Relaxed structures from a DFT study of these cases:
- H2 adsorbed on amorphous HfO2 with 6.7 OH per nm², carrying the product of Ru(tmm)(CO)3 → Ru(tmm)(CO)2* + CO
- the reaction Ru(tmm)(CO)2* + H2 → Ru(tmm)(CO)2(H2) (which leaves the surface) on amorphous HfO2 with 6.7 OH per nm², carrying the product of Ru(tmm)(CO)3 → Ru(tmm)(CO)2* + CO
- the reaction Ru(tmm)(CO)2* + H2 → RuH(CO)2(tmm·H)* (and then RuC6H8O2 leaves to the gas) on amorphous HfO2 with 6.7 OH per nm², carrying the product of Ru(tmm)(CO)3 → Ru(tmm)(CO)2* + CO
- the reaction Ru(tmm)(CO)2* + H2 → Ru(tmm)(CO)(H2)* + CO on amorphous HfO2 with 6.7 OH per nm², carrying the product of Ru(tmm)(CO)3 → Ru(tmm)(CO)2* + CO

They can include metastable forms and reference structures, such as a clean host or a free molecule. Learned potentials proposed many of the starting structures, and made any amorphous part.

A slab (C6H20Hf28O65Ru), relaxed in r2SCAN+rVV10 with the first 49 atoms held:
120
Lattice="11.0452 0 0 -0.3012 10.8186 0 0 0 30" pbc="T T F"
H 3.936 6.808 6
O 4.146 7.474 6.655
H 0.503 1.544 7.021
H 2.618 3.776 7.006
O 1.034 0.885 7.479
O 1.971 3.436 7.627
H 6.892 8.544 7.691
O 1.544 9.102 7.87
O 9.528 8.735 8.066
Hf 3.057 7.979 8.209
H 4.377 10.627 8.22
O 2.018 6.307 8.3
O 4.565 9.685 8.312
O 6.901 8.256 8.61
Hf -0.088 9.996 8.558
O 10.165 4.413 8.75
Hf 2.333 1.742 8.914
O 4.261 1.958 8.916
Hf 1.026 4.792 8.981
H 6.879 6.044 8.958
O 9.872 0.572 9.287
O 6.962 5.309 9.578
O 7.57 2.533 9.751
Hf 8.725 8.243 9.782
O 1.72 0.124 9.932
Hf 5.617 9.168 10.042
O 1.548 3.061 10.13
Hf 8.717 4.309 10.109
O 3.958 7.954 10.117
Hf 5.618 2.347 10.356
O 9.403 6.454 10.39
O 10.53 9.066 10.431
O 5.564 0.263 10.567
Hf 8.797 1.012 10.78
O 7.66 9.826 10.836
O 0.983 5.385 10.872
O 5.046 4.194 10.951
O 6.887 7.56 10.973
O 9.74 2.813 11.216
Hf 6.206 5.764 11.69
O 1.466 8.172 11.661
Hf 0.732 10.249 11.7
Hf -0.152 6.857 11.828
Hf 0.517 3.438 11.92
O 7.726 4.499 11.956
O 4.279 2.08 12.061
O 6.846 1.814 12.203
Hf 3.387 7.977 12.179
O 5.192 9.052 12.168
O 9.958 0.168 12.259
O 0.982 1.477 12.335
O 4.17 6.115 12.325
O 2.8 10.181 12.549
Hf 5.153 0.302 12.64
O 10.292 5.037 12.588
Hf 4.02 4.007 12.763
O 9.399 8.097 12.807
Hf 7.373 8.68 12.758
O 2.085 3.864 13.158
O 6.749 6.868 13.47
O 6.696 10.447 13.501
Hf 7.469 3.126 13.605
O 5.77 4.256 13.596
O 0.454 9.904 13.724
O 0.399 6.863 13.905
Hf 10.786 1.066 13.981
O -0.076 3.154 14.219
O 3.019 8.114 14.242
O 8.854 1.734 14.278
O 4.435 0.143 14.538
Hf 10.237 5.145 14.572
Hf 10.168 8.594 14.748
O 8.282 4.714 14.811
Hf 2.25 10.084 14.764
H 5.737 4.962 14.861
O 7.904 8.729 14.898
O 6.529 1.858 15.041
O 3.193 5.2 14.991
O 1.566 1.227 15.064
Hf 7.905 0.141 15.151
Hf 1.859 3.325 15.161
O 3.896 2.869 15.293
O 9.616 10.512 15.349
Hf 7.474 6.661 15.397
Hf 1.934 6.796 15.369
O 9.502 6.831 15.616
O 0.749 5.043 15.817
O 5.829 5.395 15.785
O 0.983 8.619 15.851
Hf 4.918 1.339 16.09
O 3.122 10.681 16.704
O 6.592 0.036 16.776
Hf 4.19 4.677 16.785
O 2.969 6.473 17.146
O 2.364 3.59 17.238
O 6.93 7.269 17.266
H 6.304 10.09 17.372
H 9.41 9.665 17.488
H 2.579 10.671 17.498
O 5.077 2.839 17.581
H 6.199 6.734 17.637
H 1.692 4.139 17.659
H 3.158 6.918 17.976
H 10.118 7.361 18.083
H 5.591 2.858 18.391
O 4.939 5.535 18.446
C 9.028 9.774 18.495
H 8.754 10.783 18.782
C 9.801 7.558 19.102
H 5.418 5.169 19.19
Ru 7.627 8.158 19.215
C 9.535 8.898 19.503
C 6.094 9.186 19.551
O 5.207 9.867 19.848
H 10.102 6.839 19.854
C 7.076 6.676 20.213
C 8.863 9.02 20.77
O 6.802 5.777 20.886
H 8.552 10.005 21.097
H 9.123 8.33 21.564

A slab (C6H22Hf28O65Ru), relaxed in r2SCAN+rVV10 with the first 49 atoms held:
122
Lattice="11.0452 0 0 -0.3012 10.8186 0 0 0 30" pbc="T T F"
H 3.936 6.808 6
O 4.146 7.474 6.655
H 0.503 1.544 7.021
H 2.618 3.776 7.006
O 1.034 0.885 7.479
O 1.971 3.436 7.627
H 6.892 8.544 7.691
O 1.544 9.102 7.87
O 9.528 8.735 8.066
Hf 3.057 7.979 8.209
H 4.377 10.627 8.22
O 2.018 6.307 8.3
O 4.565 9.685 8.312
O 6.901 8.256 8.61
Hf -0.088 9.996 8.558
O 10.165 4.413 8.75
Hf 2.333 1.742 8.914
O 4.261 1.958 8.916
Hf 1.026 4.792 8.981
H 6.879 6.044 8.958
O 9.872 0.572 9.287
O 6.962 5.309 9.578
O 7.57 2.533 9.751
Hf 8.725 8.243 9.782
O 1.72 0.124 9.932
Hf 5.617 9.168 10.042
O 1.548 3.061 10.13
Hf 8.717 4.309 10.109
O 3.958 7.954 10.117
Hf 5.618 2.347 10.356
O 9.403 6.454 10.39
O 10.53 9.066 10.431
O 5.564 0.263 10.567
Hf 8.797 1.012 10.78
O 7.66 9.826 10.836
O 0.983 5.385 10.872
O 5.046 4.194 10.951
O 6.887 7.56 10.973
O 9.74 2.813 11.216
Hf 6.206 5.764 11.69
O 1.466 8.172 11.661
Hf 0.732 10.249 11.7
Hf -0.152 6.857 11.828
Hf 0.517 3.438 11.92
O 7.726 4.499 11.956
O 4.279 2.08 12.061
O 6.846 1.814 12.203
Hf 3.387 7.977 12.179
O 5.192 9.052 12.168
O 9.965 0.177 12.247
O 0.995 1.487 12.342
O 4.18 6.12 12.342
O 2.793 10.178 12.538
Hf 5.169 0.3 12.632
O 10.285 5.045 12.586
Hf 4.035 3.975 12.805
O 9.399 8.106 12.81
Hf 7.375 8.693 12.765
O 2.075 3.961 13.15
O 6.765 6.876 13.469
O 6.7 10.46 13.533
Hf 7.482 3.135 13.597
O 5.802 4.297 13.603
O 0.45 9.907 13.718
O 0.401 6.863 13.91
Hf 10.767 1.064 13.974
O -0.08 3.156 14.184
O 8.843 1.734 14.298
O 3.003 8.127 14.252
O 4.419 0.143 14.508
Hf 10.247 5.144 14.57
Hf 2.24 10.089 14.744
O 8.294 4.712 14.813
Hf 10.157 8.605 14.752
H 5.773 4.964 14.87
O 7.898 8.727 14.906
O 3.874 2.877 14.994
O 3.215 5.285 15.044
O 1.534 1.241 15.073
O 6.536 1.9 15.074
Hf 1.853 3.322 15.109
Hf 7.887 0.153 15.208
O 9.607 10.502 15.31
Hf 7.492 6.669 15.381
Hf 1.898 6.826 15.381
O 9.512 6.826 15.609
O 0.763 5.015 15.816
O 5.86 5.409 15.801
O 0.976 8.649 15.853
Hf 4.841 1.421 15.998
O 3.063 10.775 16.691
O 6.053 10.792 16.657
Hf 4.186 4.817 16.793
O 2.505 3.502 17.171
O 2.919 6.523 17.197
H 5.931 9.99 17.18
O 6.991 7.35 17.255
H 2.719 0.073 17.395
O 5.149 2.972 17.465
H 6.067 3.081 17.735
H 1.811 3.928 17.688
H 8.247 4.3 17.656
H 6.3 6.845 17.729
O 8.932 0.425 17.783
H 2.964 6.961 18.049
C 8.462 10.121 18.061
H 8.174 4.835 18.173
O 4.972 5.669 18.47
O -0.148 7.242 18.533
C 9.836 7.69 18.547
Ru 8.129 8.461 18.808
H 5.469 5.084 19.048
H 5.388 8.511 19.592
C 6.259 9.09 19.885
H 6.12 10.161 19.98
H 6.601 6.464 20.184
C 7.459 7.064 20.461
C 7.258 8.455 20.684
C 8.481 9.206 20.814
H 8.419 10.283 20.908
H 8.267 6.561 20.978
H 9.316 8.745 21.329

A slab (C6H22Hf28O65Ru), relaxed in r2SCAN+rVV10 with the first 49 atoms held:
122
Lattice="11.0452 0 0 -0.3012 10.8186 0 0 0 30" pbc="T T F"
H 3.936 6.808 6
O 4.146 7.474 6.655
H 0.503 1.544 7.021
H 2.618 3.776 7.006
O 1.034 0.885 7.479
O 1.971 3.436 7.627
H 6.892 8.544 7.691
O 1.544 9.102 7.87
O 9.528 8.735 8.066
Hf 3.057 7.979 8.209
H 4.377 10.627 8.22
O 2.018 6.307 8.3
O 4.565 9.685 8.312
O 6.901 8.256 8.61
Hf -0.088 9.996 8.558
O 10.165 4.413 8.75
Hf 2.333 1.742 8.914
O 4.261 1.958 8.916
Hf 1.026 4.792 8.981
H 6.879 6.044 8.958
O 9.872 0.572 9.287
O 6.962 5.309 9.578
O 7.57 2.533 9.751
Hf 8.725 8.243 9.782
O 1.72 0.124 9.932
Hf 5.617 9.168 10.042
O 1.548 3.061 10.13
Hf 8.717 4.309 10.109
O 3.958 7.954 10.117
Hf 5.618 2.347 10.356
O 9.403 6.454 10.39
O 10.53 9.066 10.431
O 5.564 0.263 10.567
Hf 8.797 1.012 10.78
O 7.66 9.826 10.836
O 0.983 5.385 10.872
O 5.046 4.194 10.951
O 6.887 7.56 10.973
O 9.74 2.813 11.216
Hf 6.206 5.764 11.69
O 1.466 8.172 11.661
Hf 0.732 10.249 11.7
Hf -0.152 6.857 11.828
Hf 0.517 3.438 11.92
O 7.726 4.499 11.956
O 4.279 2.08 12.061
O 6.846 1.814 12.203
Hf 3.387 7.977 12.179
O 5.192 9.052 12.168
O 9.97 0.164 12.246
O 0.986 1.48 12.335
O 4.172 6.115 12.325
Hf 5.159 0.3 12.639
O 10.292 5.037 12.588
O 2.801 10.181 12.552
Hf 4.021 4.006 12.763
O 9.401 8.097 12.808
Hf 7.379 8.687 12.759
O 2.085 3.872 13.162
O 6.749 6.869 13.466
O 6.695 10.451 13.51
Hf 7.472 3.127 13.601
O 5.77 4.257 13.599
O 0.454 9.901 13.725
O 0.401 6.863 13.907
Hf 10.785 1.063 13.975
O 8.85 1.726 14.241
O -0.077 3.15 14.221
O 3.017 8.112 14.244
O 4.438 0.139 14.539
Hf 10.239 5.143 14.573
O 8.282 4.705 14.813
Hf 10.163 8.596 14.76
Hf 2.248 10.086 14.761
H 5.753 4.949 14.873
O 7.905 8.73 14.889
O 3.199 5.211 15.001
O 1.567 1.225 15.063
O 6.54 1.869 15.057
Hf 7.909 0.149 15.162
Hf 1.856 3.324 15.161
O 3.9 2.875 15.287
O 9.611 10.513 15.335
Hf 7.47 6.661 15.378
Hf 1.925 6.801 15.374
O 9.494 6.823 15.604
O 0.754 5.04 15.808
O 5.844 5.385 15.796
O 0.986 8.62 15.856
Hf 4.915 1.341 16.081
O 3.103 10.704 16.715
O 6.561 0.006 16.769
Hf 4.184 4.683 16.78
H 8.621 2.283 16.961
O 2.363 3.591 17.239
O 2.972 6.463 17.16
O 6.909 7.37 17.219
H 6.265 10.048 17.348
H 9.02 1.784 17.351
H 2.481 10.785 17.445
O 5.071 2.836 17.585
H 1.685 4.134 17.66
H 6.203 6.855 17.658
H 3.104 6.905 18.002
O 9.907 10.507 18.221
C 9.2 9.592 18.279
H 5.533 2.834 18.424
O 4.975 5.544 18.443
O 10.412 6.188 18.79
C 9.522 6.921 18.784
Ru 8.133 8.187 18.903
H 5.672 5.14 18.964
H 5.488 9.236 19.4
C 6.487 9.486 19.747
H 6.721 10.543 19.809
H 5.863 6.919 20.141
C 6.846 7.207 20.495
C 7.125 8.592 20.661
C 8.512 8.885 20.915
H 8.821 9.922 20.98
H 7.374 6.494 21.115
H 9.077 8.196 21.53

A slab (C6H20Hf28O65Ru), relaxed in r2SCAN+rVV10 with the first 49 atoms held:
120
Lattice="11.0452 0 0 -0.3012 10.8186 0 0 0 30" pbc="T T F"
H 3.936 6.808 6
O 4.146 7.474 6.655
H 0.503 1.544 7.021
H 2.618 3.776 7.006
O 1.034 0.885 7.479
O 1.971 3.436 7.627
H 6.892 8.544 7.691
O 1.544 9.102 7.87
O 9.528 8.735 8.066
Hf 3.057 7.979 8.209
H 4.377 10.627 8.22
O 2.018 6.307 8.3
O 4.565 9.685 8.312
O 6.901 8.256 8.61
Hf -0.088 9.996 8.558
O 10.165 4.413 8.75
Hf 2.333 1.742 8.914
O 4.261 1.958 8.916
Hf 1.026 4.792 8.981
H 6.879 6.044 8.958
O 9.872 0.572 9.287
O 6.962 5.309 9.578
O 7.57 2.533 9.751
Hf 8.725 8.243 9.782
O 1.72 0.124 9.932
Hf 5.617 9.168 10.042
O 1.548 3.061 10.13
Hf 8.717 4.309 10.109
O 3.958 7.954 10.117
Hf 5.618 2.347 10.356
O 9.403 6.454 10.39
O 10.53 9.066 10.431
O 5.564 0.263 10.567
Hf 8.797 1.012 10.78
O 7.66 9.826 10.836
O 0.983 5.385 10.872
O 5.046 4.194 10.951
O 6.887 7.56 10.973
O 9.74 2.813 11.216
Hf 6.206 5.764 11.69
O 1.466 8.172 11.661
Hf 0.732 10.249 11.7
Hf -0.152 6.857 11.828
Hf 0.517 3.438 11.92
O 7.726 4.499 11.956
O 4.279 2.08 12.061
O 6.846 1.814 12.203
Hf 3.387 7.977 12.179
O 5.192 9.052 12.168
O 9.958 0.168 12.261
O 0.982 1.477 12.338
O 4.172 6.116 12.329
Hf 5.157 0.301 12.64
O 10.286 5.036 12.581
O 2.798 10.185 12.555
Hf 4.025 4.001 12.771
O 9.402 8.105 12.803
Hf 7.375 8.678 12.759
O 2.084 3.884 13.153
O 6.756 6.864 13.467
O 6.699 10.449 13.498
Hf 7.473 3.128 13.602
O 5.777 4.26 13.601
O 0.452 9.912 13.726
O 0.408 6.858 13.893
Hf 10.783 1.063 13.983
O -0.075 3.15 14.205
O 3.021 8.123 14.245
O 8.853 1.729 14.275
O 4.445 0.147 14.54
Hf 10.244 5.141 14.563
Hf 10.166 8.61 14.747
O 8.287 4.708 14.816
Hf 2.255 10.097 14.76
H 5.729 4.986 14.863
O 7.898 8.73 14.897
O 3.196 5.218 14.998
O 1.562 1.227 15.068
O 6.543 1.865 15.055
Hf 1.859 3.328 15.149
Hf 7.899 0.139 15.153
O 3.89 2.87 15.227
Hf 7.494 6.643 15.391
Hf 1.925 6.805 15.36
O 9.61 10.514 15.38
O 9.514 6.834 15.573
O 0.753 5.032 15.805
O 5.822 5.426 15.783
O 0.978 8.628 15.846
Hf 4.91 1.382 16.079
O 3.12 10.719 16.711
O 6.566 0.009 16.771
Hf 4.183 4.72 16.79
O 2.926 6.489 17.148
O 2.396 3.568 17.224
O 7.074 7.208 17.31
H 6.164 10.008 17.27
O 5.139 2.907 17.54
H 2.531 10.764 17.47
H 10.601 6.814 17.571
H 1.723 4.09 17.677
H 6.24 6.834 17.652
H 3.067 6.905 18.002
H 5.863 3.007 18.17
H 9.726 9.004 18.328
O 4.87 5.621 18.451
C 10.399 6.426 18.559
H 10.79 5.44 18.783
H 5.42 5.232 19.133
O 7.518 3.782 19.248
C 7.784 4.915 19.225
Ru 8.254 6.717 19.221
C 9.544 8.567 19.306
C 10.185 7.336 19.633
H 9.297 9.259 20.102
C 6.828 7.358 20.276
C 9.692 6.711 20.834
O 6.035 7.744 21.016
H 10.072 5.731 21.098
H 9.414 7.341 21.671

A slab (C6H22Hf28O65Ru), relaxed in r2SCAN+rVV10 with the first 49 atoms held:
122
Lattice="11.0452 0 0 -0.3012 10.8186 0 0 0 30" pbc="T T F"
H 3.936 6.808 6
O 4.146 7.474 6.655
H 0.503 1.544 7.021
H 2.618 3.776 7.006
O 1.034 0.885 7.479
O 1.971 3.436 7.627
H 6.892 8.544 7.691
O 1.544 9.102 7.87
O 9.528 8.735 8.066
Hf 3.057 7.979 8.209
H 4.377 10.627 8.22
O 2.018 6.307 8.3
O 4.565 9.685 8.312
O 6.901 8.256 8.61
Hf -0.088 9.996 8.558
O 10.165 4.413 8.75
Hf 2.333 1.742 8.914
O 4.261 1.958 8.916
Hf 1.026 4.792 8.981
H 6.879 6.044 8.958
O 9.872 0.572 9.287
O 6.962 5.309 9.578
O 7.57 2.533 9.751
Hf 8.725 8.243 9.782
O 1.72 0.124 9.932
Hf 5.617 9.168 10.042
O 1.548 3.061 10.13
Hf 8.717 4.309 10.109
O 3.958 7.954 10.117
Hf 5.618 2.347 10.356
O 9.403 6.454 10.39
O 10.53 9.066 10.431
O 5.564 0.263 10.567
Hf 8.797 1.012 10.78
O 7.66 9.826 10.836
O 0.983 5.385 10.872
O 5.046 4.194 10.951
O 6.887 7.56 10.973
O 9.74 2.813 11.216
Hf 6.206 5.764 11.69
O 1.466 8.172 11.661
Hf 0.732 10.249 11.7
Hf -0.152 6.857 11.828
Hf 0.517 3.438 11.92
O 7.726 4.499 11.956
O 4.279 2.08 12.061
O 6.846 1.814 12.203
Hf 3.387 7.977 12.179
O 5.192 9.052 12.168
O 9.967 0.161 12.255
O 0.986 1.479 12.339
O 4.173 6.114 12.328
Hf 5.15 0.299 12.635
O 10.298 5.039 12.594
O 2.8 10.18 12.553
Hf 7.38 8.694 12.749
Hf 4.027 4.002 12.768
O 9.405 8.093 12.793
O 2.087 3.88 13.159
O 6.733 6.884 13.47
O 6.686 10.459 13.494
Hf 7.485 3.128 13.604
O 5.777 4.245 13.6
O 0.454 9.906 13.73
O 0.391 6.875 13.917
Hf 10.792 1.06 13.983
O 8.861 1.718 14.239
O -0.072 3.153 14.226
O 3.018 8.114 14.243
O 4.435 0.163 14.536
Hf 10.228 5.158 14.579
O 8.286 4.696 14.798
Hf 10.157 8.596 14.753
O 7.939 8.761 14.842
Hf 2.252 10.09 14.763
H 5.79 4.865 14.912
O 3.201 5.209 15.015
Hf 7.915 0.132 15.142
O 1.573 1.227 15.072
O 6.579 1.883 15.115
Hf 1.867 3.328 15.158
O 3.908 2.866 15.275
Hf 7.425 6.685 15.383
Hf 1.929 6.806 15.376
O 9.629 10.522 15.392
O 9.466 6.838 15.62
O 0.748 5.048 15.815
O 5.877 5.301 15.834
O 0.993 8.625 15.862
Hf 4.932 1.343 16.091
H 10.022 2.592 16.504
O 3.123 10.687 16.712
O 6.249 10.714 16.715
Hf 4.183 4.684 16.804
O 6.679 7.598 16.994
H 6.148 9.796 17.025
O 2.344 3.59 17.243
O 2.951 6.463 17.173
H 7.532 4.034 17.439
H 8.769 1.863 17.504
C 9.713 2.413 17.539
H 2.533 10.728 17.47
O 5.02 2.811 17.621
H 1.662 4.166 17.611
H 6.08 7.094 17.569
H 10.468 1.796 18.025
H 3.157 6.922 17.991
C 8.292 4.412 18.111
C 9.525 3.733 18.227
H 8.259 5.489 18.302
O 4.928 5.555 18.47
H 5.184 2.778 18.568
H 5.624 5.153 18.995
C 10.454 4.19 19.188
H 0.305 3.615 19.385
H 10.52 5.258 19.398
H 8.609 2.209 20.119
Ru 8.528 3.747 20.211
C 6.73 3.421 20.584
O 5.624 3.116 20.722
C 9.194 3.463 21.953
O 9.609 3.277 23.005

A slab (C6H22Hf28O65Ru), relaxed in r2SCAN+rVV10 with the first 49 atoms held:
122
Lattice="11.0452 0 0 -0.3012 10.8186 0 0 0 30" pbc="T T F"
H 3.936 6.808 6
O 4.146 7.474 6.655
H 0.503 1.544 7.021
H 2.618 3.776 7.006
O 1.034 0.885 7.479
O 1.971 3.436 7.627
H 6.892 8.544 7.691
O 1.544 9.102 7.87
O 9.528 8.735 8.066
Hf 3.057 7.979 8.209
H 4.377 10.627 8.22
O 2.018 6.307 8.3
O 4.565 9.685 8.312
O 6.901 8.256 8.61
Hf -0.088 9.996 8.558
O 10.165 4.413 8.75
Hf 2.333 1.742 8.914
O 4.261 1.958 8.916
Hf 1.026 4.792 8.981
H 6.879 6.044 8.958
O 9.872 0.572 9.287
O 6.962 5.309 9.578
O 7.57 2.533 9.751
Hf 8.725 8.243 9.782
O 1.72 0.124 9.932
Hf 5.617 9.168 10.042
O 1.548 3.061 10.13
Hf 8.717 4.309 10.109
O 3.958 7.954 10.117
Hf 5.618 2.347 10.356
O 9.403 6.454 10.39
O 10.53 9.066 10.431
O 5.564 0.263 10.567
Hf 8.797 1.012 10.78
O 7.66 9.826 10.836
O 0.983 5.385 10.872
O 5.046 4.194 10.951
O 6.887 7.56 10.973
O 9.74 2.813 11.216
Hf 6.206 5.764 11.69
O 1.466 8.172 11.661
Hf 0.732 10.249 11.7
Hf -0.152 6.857 11.828
Hf 0.517 3.438 11.92
O 7.726 4.499 11.956
O 4.279 2.08 12.061
O 6.846 1.814 12.203
Hf 3.387 7.977 12.179
O 5.192 9.052 12.168
O 9.959 0.169 12.259
O 0.981 1.478 12.335
O 4.17 6.115 12.325
Hf 5.157 0.302 12.64
O 10.292 5.037 12.588
O 2.799 10.181 12.551
Hf 4.019 4.007 12.76
O 9.399 8.097 12.807
Hf 7.374 8.679 12.76
O 2.085 3.864 13.157
O 6.748 6.867 13.471
O 6.697 10.447 13.501
Hf 7.469 3.126 13.606
O 5.768 4.253 13.595
O 0.453 9.904 13.724
O 0.398 6.863 13.905
Hf 10.787 1.066 13.981
O -0.074 3.155 14.222
O 3.02 8.113 14.242
O 8.855 1.735 14.276
O 4.435 0.149 14.536
Hf 10.237 5.146 14.572
O 8.28 4.714 14.813
Hf 10.167 8.595 14.75
Hf 2.25 10.089 14.762
H 5.733 4.961 14.86
O 7.904 8.729 14.898
O 6.533 1.861 15.045
O 3.187 5.197 14.992
O 1.569 1.225 15.064
Hf 7.908 0.14 15.151
Hf 1.859 3.329 15.162
O 3.897 2.87 15.3
Hf 7.473 6.657 15.398
Hf 1.932 6.8 15.37
O 9.617 10.515 15.352
O 9.5 6.831 15.616
O 0.747 5.045 15.818
O 5.824 5.393 15.783
O 0.983 8.621 15.85
Hf 4.921 1.34 16.093
O 3.133 10.679 16.704
O 6.595 0.03 16.774
Hf 4.186 4.674 16.786
O 2.968 6.473 17.145
O 2.358 3.592 17.241
O 6.929 7.255 17.27
H 6.289 10.074 17.355
H 9.541 9.45 17.469
H 2.595 10.674 17.501
O 5.07 2.835 17.588
H 6.196 6.724 17.643
H 1.687 4.145 17.657
H 3.151 6.913 17.979
H 10.09 7.117 18.085
H 5.551 2.852 18.417
O 4.935 5.532 18.446
C 9.173 9.598 18.476
H 8.975 10.63 18.748
C 9.793 7.343 19.104
H 5.41 5.167 19.194
Ru 7.666 8.097 19.221
C 9.624 8.702 19.493
C 6.214 9.234 19.563
H 10.046 6.611 19.861
O 5.383 9.978 19.87
C 7.024 6.669 20.242
C 8.969 8.886 20.761
O 6.702 5.799 20.933
H 8.73 9.894 21.078
H 9.186 8.188 21.562
H 3.983 2.082 24.206
H 4.676 1.985 24.449

A slab (C6H22Hf28O65Ru), relaxed in r2SCAN+rVV10 with the first 49 atoms held:
122
Lattice="11.0452 0 0 -0.3012 10.8186 0 0 0 30" pbc="T T F"
H 3.936 6.808 6
O 4.146 7.474 6.655
H 0.503 1.544 7.021
H 2.618 3.776 7.006
O 1.034 0.885 7.479
O 1.971 3.436 7.627
H 6.892 8.544 7.691
O 1.544 9.102 7.87
O 9.528 8.735 8.066
Hf 3.057 7.979 8.209
H 4.377 10.627 8.22
O 2.018 6.307 8.3
O 4.565 9.685 8.312
O 6.901 8.256 8.61
Hf -0.088 9.996 8.558
O 10.165 4.413 8.75
Hf 2.333 1.742 8.914
O 4.261 1.958 8.916
Hf 1.026 4.792 8.981
H 6.879 6.044 8.958
O 9.872 0.572 9.287
O 6.962 5.309 9.578
O 7.57 2.533 9.751
Hf 8.725 8.243 9.782
O 1.72 0.124 9.932
Hf 5.617 9.168 10.042
O 1.548 3.061 10.13
Hf 8.717 4.309 10.109
O 3.958 7.954 10.117
Hf 5.618 2.347 10.356
O 9.403 6.454 10.39
O 10.53 9.066 10.431
O 5.564 0.263 10.567
Hf 8.797 1.012 10.78
O 7.66 9.826 10.836
O 0.983 5.385 10.872
O 5.046 4.194 10.951
O 6.887 7.56 10.973
O 9.74 2.813 11.216
Hf 6.206 5.764 11.69
O 1.466 8.172 11.661
Hf 0.732 10.249 11.7
Hf -0.152 6.857 11.828
Hf 0.517 3.438 11.92
O 7.726 4.499 11.956
O 4.279 2.08 12.061
O 6.846 1.814 12.203
Hf 3.387 7.977 12.179
O 5.192 9.052 12.168
O 9.958 0.168 12.259
O 0.981 1.477 12.335
O 4.171 6.115 12.325
Hf 5.156 0.302 12.641
O 10.291 5.037 12.586
O 2.799 10.182 12.551
Hf 4.02 4.007 12.762
O 9.4 8.098 12.806
Hf 7.374 8.679 12.758
O 2.085 3.866 13.156
O 6.749 6.868 13.47
O 6.698 10.448 13.498
Hf 7.468 3.126 13.606
O 5.769 4.255 13.598
O 0.453 9.905 13.724
O 0.399 6.862 13.903
Hf 10.785 1.067 13.981
O -0.074 3.155 14.219
O 3.022 8.113 14.242
O 8.854 1.735 14.277
O 4.44 0.136 14.54
Hf 10.237 5.145 14.57
Hf 10.166 8.596 14.748
O 8.281 4.714 14.814
Hf 2.249 10.088 14.761
H 5.734 4.969 14.862
O 7.905 8.73 14.895
O 6.534 1.86 15.048
O 3.191 5.197 14.992
O 1.566 1.226 15.065
Hf 7.906 0.139 15.15
Hf 1.86 3.329 15.16
O 3.896 2.867 15.29
Hf 7.475 6.659 15.397
Hf 1.934 6.798 15.366
O 9.615 10.516 15.352
O 9.502 6.83 15.611
O 0.747 5.043 15.816
O 5.825 5.401 15.785
O 0.987 8.62 15.847
Hf 4.917 1.342 16.089
O 3.109 10.698 16.711
O 6.58 0.012 16.764
Hf 4.19 4.681 16.791
O 2.964 6.468 17.144
O 2.364 3.59 17.24
O 6.948 7.275 17.272
H 6.25 10.041 17.322
H 9.773 9.251 17.415
H 2.514 10.763 17.464
O 5.075 2.838 17.584
H 1.693 4.143 17.657
H 6.215 6.753 17.655
H 3.136 6.929 17.97
H 10.113 6.879 18.031
H 5.584 2.85 18.396
O 4.948 5.542 18.445
C 9.434 9.436 18.426
H 9.331 10.483 18.691
H 3.102 8.72 19.033
C 9.855 7.133 19.053
H 5.414 5.182 19.201
Ru 7.806 8.078 19.2
C 9.815 8.504 19.437
H 3.25 8.28 19.615
C 6.502 9.369 19.586
H 10.055 6.386 19.811
O 5.79 10.21 19.939
C 7.046 6.726 20.244
C 9.2 8.748 20.715
O 6.665 5.898 20.957
H 9.058 9.774 21.034
H 9.365 8.034 21.514
